Relaxed crystal structures

SnGeSiS6 (P6322), relaxed in r2SCAN+rVV10:
{"group": "P6_322", "cell": {"a": 5.974, "c": 13.078}, "sites": [["Sn", "2c", "1/3", "2/3", 0.25], ["Ge", "2b", 0, 0, 0.25], ["Si", "2d", "1/3", "2/3", 0.75], ["S", "12i", 0.0282, 0.3442, 0.6441]]}

SnGeSiS6 (Fdd2), relaxed in r2SCAN+rVV10:
{"group": "Fdd2", "cell": {"a": 7.863, "b": 7.871, "c": 28.019}, "sites": [["Sn", "8a", 0, 0, 0], ["Ge", "8a", 0, 0, 0.338], ["Si", "8a", 0, 0, 0.6655], ["S", "16b", 0.9885, 0.2578, 0.046], ["S", "16b", 0.7631, 0.4971, 0.1277], ["S", "16b", 0.0098, 0.7312, 0.2045]]}

SnGeSiS6 (P21/c), relaxed in r2SCAN+rVV10:
{"group": "P2_1/c", "cell": {"a": 18.549, "b": 7.436, "c": 6.161, "beta": 96.68}, "sites": [["Sn", "4e", 0, 0.1249, 0.25], ["Ge", "4e", 0.2866, 0.8612, 0.8477], ["Si", "4e", 0.375, 0.1412, 0.0485], ["S", "4e", 0.08, 0.1255, 0.6128], ["S", "4e", 0.0799, 0.6237, 0.6124], ["S", "4e", 0.4065, 0.8877, 0.9241], ["S", "4e", 0.2589, 0.1241, 0.9902], ["S", "4e", 0.4196, 0.3627, 0.887], ["S", "4e", 0.2413, 0.6212, 0.9973]]}

SnGeSiS6 (P1), relaxed in r2SCAN+rVV10:
{"group": "P1", "cell": {"a": 6.273, "b": 6.276, "c": 18.344, "alpha": 90.71, "beta": 88.26, "gamma": 119.99}, "sites": [["Sn", "1a", 0.6667, 0, 0], ["Sn", "1a", 0.0003, 0.6671, 0], ["Sn", "1a", 0.333, 0.3326, 0], ["S", "1a", 0.3251, -0.0009, 0.0807], ["S", "1a", -0.0074, 0.3322, 0.0805], ["S", "1a", 0.6595, 0.666, 0.0804], ["S", "1a", 0.0083, 0.0009, 0.9193], ["S", "1a", 0.3407, 0.6676, 0.9195], ["S", "1a", 0.6739, 0.3337, 0.9195], ["S", "1a", 0.6436, -0.0017, 0.2482], ["S", "1a", -0.0082, 0.6572, 0.2576], ["S", "1a", 0.3329, 0.3393, 0.2573], ["Ge", "1a", 0.3278, 0.6694, 0.3013], ["Ge", "1a", 0.6556, 0.3258, 0.3013], ["S", "1a", 0.3364, 0.6672, 0.4221], ["S", "1a", 0.6632, 0.3249, 0.4221], ["S", "1a", 0.003, -0.0078, 0.4313], ["Si", "1a", 0.3368, -0.0049, 0.4538], ["Si", "1a", 0.9907, -0.0038, 0.5474], ["S", "1a", 0.3225, -0.0042, 0.5701], ["S", "1a", 0.9933, 0.327, 0.5767], ["S", "1a", 0.6645, 0.6699, 0.5828], ["Ge", "1a", 0.0042, 0.3304, 0.6972], ["Si", "1a", 0.6766, 0.6738, 0.6985], ["S", "1a", 0.6951, 0.9911, 0.7499], ["S", "1a", 0.9824, 0.6541, 0.7413], ["S", "1a", 0.3503, 0.3593, 0.7409]]}

SnGeSiS6 (P-1), relaxed in r2SCAN+rVV10:
{"group": "P-1", "cell": {"a": 6.311, "b": 6.325, "c": 12.103, "alpha": 84.92, "beta": 100.45, "gamma": 119.84}, "sites": [["Sn", "2i", 0.147, 0.2955, -0.0025], ["Ge", "2i", 0.9398, 0.3341, 0.2902], ["Si", "2i", 0.6047, 0.6641, 0.2917], ["S", "2i", 0.1868, 0.0055, 0.1335], ["S", "2i", 0.8284, 0.3144, 0.1044], ["S", "2i", 0.5179, 0.6787, 0.1133], ["S", "2i", 0.6642, 0.9896, 0.3659], ["S", "2i", 0.928, 0.6399, 0.3636], ["S", "2i", 0.3086, 0.3706, 0.3644]]}

SnGeSiS6 (P1), no spin, relaxed in r2SCAN+rVV10:
{"group": "P1", "cell": {"a": 6.337, "b": 6.303, "c": 12.206, "alpha": 84.64, "beta": 100.64, "gamma": 120.12}, "sites": [["Sn", "1a", 0.155, 0.31, 0], ["Sn", "1a", 0.5179, 0.0285, 0.0033], ["Ge", "1a", 0.9447, 0.344, 0.2968], ["Ge", "1a", 0.0678, 0.6738, 0.7114], ["Si", "1a", 0.6067, 0.677, 0.2928], ["Si", "1a", 0.3965, 0.3422, 0.7066], ["S", "1a", 0.2664, 0.0479, 0.1266], ["S", "1a", 0.7792, 0.0403, 0.8769], ["S", "1a", 0.9065, 0.3978, 0.1133], ["S", "1a", 0.1115, 0.688, 0.8958], ["S", "1a", 0.5793, 0.6905, 0.1162], ["S", "1a", 0.4826, 0.3879, 0.8832], ["S", "1a", 0.659, 0.9985, 0.3669], ["S", "1a", 0.3466, 0.0177, 0.6368], ["S", "1a", 0.9276, 0.6499, 0.3684], ["S", "1a", 0.0732, 0.364, 0.637], ["S", "1a", 0.3117, 0.3768, 0.3656], ["S", "1a", 0.6991, 0.6379, 0.6362]]}

SnGeSiS6 (P-1), relaxed in r2SCAN+rVV10:
{"group": "P-1", "cell": {"a": 6.277, "b": 6.281, "c": 36.843, "alpha": 93.8, "beta": 82.2, "gamma": 119.99}, "sites": [["Sn", "2i", 0.934, -0.001, 0.0824], ["Sn", "2i", 0.2673, 0.666, 0.0822], ["Sn", "2i", 0.6004, 0.332, 0.0822], ["S", "2i", 0.567, -0.0015, 0.1227], ["S", "2i", 0.2352, 0.3319, 0.1227], ["S", "2i", 0.9019, 0.6652, 0.1227], ["S", "2i", 0.2994, -0.0005, 0.0417], ["S", "2i", 0.6334, 0.6664, 0.0419], ["S", "2i", 0.9665, 0.3326, 0.0419], ["S", "2i", 0.8334, 0.997, 0.2067], ["S", "2i", 0.1792, 0.6555, 0.2115], ["S", "2i", 0.5207, 0.3384, 0.2113], ["Ge", "2i", 0.5017, 0.6683, 0.2335], ["Ge", "2i", 0.8294, 0.3246, 0.2334], ["S", "2i", 0.4731, 0.6667, 0.2941], ["S", "2i", 0.7995, 0.324, 0.2941], ["S", "2i", 0.1369, 0.9913, 0.2986], ["Si", "2i", 0.4633, 0.9944, 0.31], ["Si", "2i", 0.0881, 0.9959, 0.3569], ["S", "2i", 0.4126, 0.9958, 0.3684], ["S", "2i", 0.0803, 0.3257, 0.3717], ["S", "2i", 0.7513, 0.6702, 0.3747], ["Ge", "2i", 0.0553, 0.3291, 0.4322], ["Si", "2i", 0.7279, 0.6736, 0.4328], ["S", "2i", 0.7342, 0.9906, 0.4592], ["S", "2i", 0.0183, 0.6513, 0.4544], ["S", "2i", 0.3886, 0.3598, 0.4539]]}

SnGeSiS6 (P-1), relaxed in r2SCAN+rVV10:
{"group": "P-1", "cell": {"a": 6.393, "b": 6.305, "c": 12.899, "alpha": 97.43, "beta": 73.81, "gamma": 120.39}, "sites": [["Sn", "2i", 0.7586, 0.0059, 0.0726], ["Ge", "2i", 0.6252, 0.3433, 0.2988], ["Si", "2i", 0.2882, 0.6709, 0.3016], ["S", "2i", 0.0957, 0.0075, 0.1208], ["S", "2i", 0.7264, 0.3707, 0.1207], ["S", "2i", 0.3587, 0.6445, 0.1316], ["S", "2i", 0.2797, 0.995, 0.3727], ["S", "2i", 0.5519, 0.6517, 0.3686], ["S", "2i", -0.0753, 0.3669, 0.3676]]}

SnS2 (I-42d), no spin, relaxed in r2SCAN+rVV10:
{"group": "I-42d", "cell": {"a": 5.609, "c": 10.306}, "sites": [["Sn", "4a", 0, 0, 0], ["S", "8d", 0.263, 0.25, 0.125]]}
